Relaxed structures: Cu(001) on TaN(10−10) (tungsten carbide structure)

The metal film is strained to fit the substrate, and the learned potential PET-MAD placed it. DFT then relaxed the substrate's upper half and the film's two nearest planes, with the rest of the film rigid.

The substrate's slab alone (40 N and 40 Ta atoms), relaxed in r2SCAN+rVV10:
80
Lattice="-2.9298 -8.6401 0 8.7895 -2.88 0 0 0 26.9193" pbc="T T F"
N -0.025 -8.658 5.5
N 2.905 -8.658 5.5
N 5.835 -8.658 5.5
N -0.025 -5.778 5.5
N 2.905 -5.778 5.5
N 5.835 -5.778 5.5
N -0.025 -2.898 5.5
N 2.905 -2.898 5.5
N 5.835 -2.898 5.5
N 8.764 -2.898 5.5
Ta 4.371 -10.097 5.958
Ta -1.488 -7.217 5.958
Ta 1.441 -7.217 5.958
Ta 4.371 -7.217 5.958
Ta 7.301 -7.217 5.958
Ta 1.441 -4.337 5.958
Ta 4.371 -4.337 5.958
Ta 7.301 -4.337 5.958
Ta 1.441 -1.457 5.958
Ta 4.371 -1.457 5.958
Ta 0 -8.641 8.303
Ta 2.93 -8.641 8.303
Ta 5.86 -8.641 8.303
Ta 0 -5.761 8.303
Ta 2.93 -5.761 8.303
Ta 5.86 -5.761 8.303
Ta 0 -2.881 8.303
Ta 2.93 -2.881 8.303
Ta 5.86 -2.881 8.303
Ta 0 -0.001 8.303
N 4.395 -10.08 9.175
N -1.465 -7.2 9.175
N 1.465 -7.2 9.175
N 4.395 -7.2 9.175
N -1.465 -4.32 9.175
N 1.465 -4.32 9.175
N 4.395 -4.32 9.175
N 7.325 -4.32 9.175
N 1.465 -1.44 9.175
N 4.395 -1.44 9.175
Ta -1.465 -8.64 10.866
Ta 1.465 -8.64 10.866
Ta 4.395 -8.64 10.866
Ta -1.465 -5.76 10.866
Ta 1.465 -5.76 10.866
Ta 4.395 -5.76 10.866
Ta 7.325 -5.76 10.866
Ta 1.465 -2.88 10.866
Ta 4.395 -2.88 10.866
Ta 7.325 -2.88 10.866
N 2.93 -10.08 11.704
N 5.86 -10.08 11.704
N 0 -7.2 11.704
N 2.93 -7.2 11.704
N 5.86 -7.2 11.704
N 0 -4.32 11.704
N 2.93 -4.32 11.704
N 5.86 -4.32 11.704
N 0 -1.44 11.704
N 2.93 -1.44 11.704
Ta 0 -8.641 13.458
Ta 2.93 -8.641 13.458
Ta 5.86 -8.641 13.458
Ta 0 -5.761 13.458
Ta 2.93 -5.761 13.458
Ta 5.86 -5.761 13.458
Ta 0 -2.881 13.458
Ta 2.93 -2.881 13.458
Ta 5.86 -2.881 13.458
Ta 0 -0.001 13.458
N 4.395 -10.081 14.061
N -1.465 -7.201 14.061
N 1.465 -7.201 14.061
N 4.395 -7.201 14.061
N -1.465 -4.321 14.061
N 1.465 -4.321 14.061
N 4.395 -4.321 14.061
N 7.325 -4.321 14.061
N 1.465 -1.44 14.061
N 4.395 -1.44 14.061

The strained film alone (52 Cu atoms), relaxed in r2SCAN+rVV10:
52
Lattice="-2.9298 -8.6401 0 8.7895 -2.88 0 0 0 26.9193" pbc="T T F"
Cu 4.781 -9.286 16.412
Cu 1.175 -8.843 16.412
Cu -2.431 -8.4 16.412
Cu 6.809 -7.735 16.412
Cu 3.203 -7.292 16.412
Cu -0.403 -6.849 16.412
Cu 5.232 -5.741 16.412
Cu 1.626 -5.298 16.412
Cu 7.26 -4.19 16.412
Cu 3.654 -3.747 16.412
Cu 0.048 -3.304 16.412
Cu 5.682 -2.196 16.412
Cu 2.076 -1.753 16.412
Cu 4.556 -11.057 18.122
Cu 2.978 -9.063 18.122
Cu -0.627 -8.62 18.122
Cu 5.007 -7.513 18.122
Cu 1.401 -7.069 18.122
Cu -2.205 -6.626 18.122
Cu 7.035 -5.962 18.122
Cu 3.429 -5.519 18.122
Cu -0.177 -5.076 18.122
Cu 5.458 -3.968 18.122
Cu 1.852 -3.525 18.122
Cu 3.88 -1.974 18.122
Cu 0.274 -1.531 18.122
Cu 4.782 -9.284 19.917
Cu 1.176 -8.841 19.917
Cu -2.43 -8.398 19.917
Cu 6.81 -7.733 19.917
Cu 3.204 -7.29 19.917
Cu -0.402 -6.847 19.917
Cu 5.233 -5.739 19.917
Cu 1.627 -5.296 19.917
Cu 7.261 -4.188 19.917
Cu 3.655 -3.745 19.917
Cu 0.049 -3.302 19.917
Cu 5.683 -2.195 19.917
Cu 2.077 -1.751 19.917
Cu 4.557 -11.056 21.697
Cu 2.979 -9.062 21.697
Cu -0.627 -8.619 21.697
Cu 5.007 -7.511 21.697
Cu 1.401 -7.068 21.697
Cu -2.205 -6.625 21.697
Cu 7.036 -5.961 21.697
Cu 3.43 -5.518 21.697
Cu -0.176 -5.074 21.697
Cu 5.458 -3.967 21.697
Cu 1.852 -3.524 21.697
Cu 3.88 -1.973 21.697
Cu 0.275 -1.53 21.697
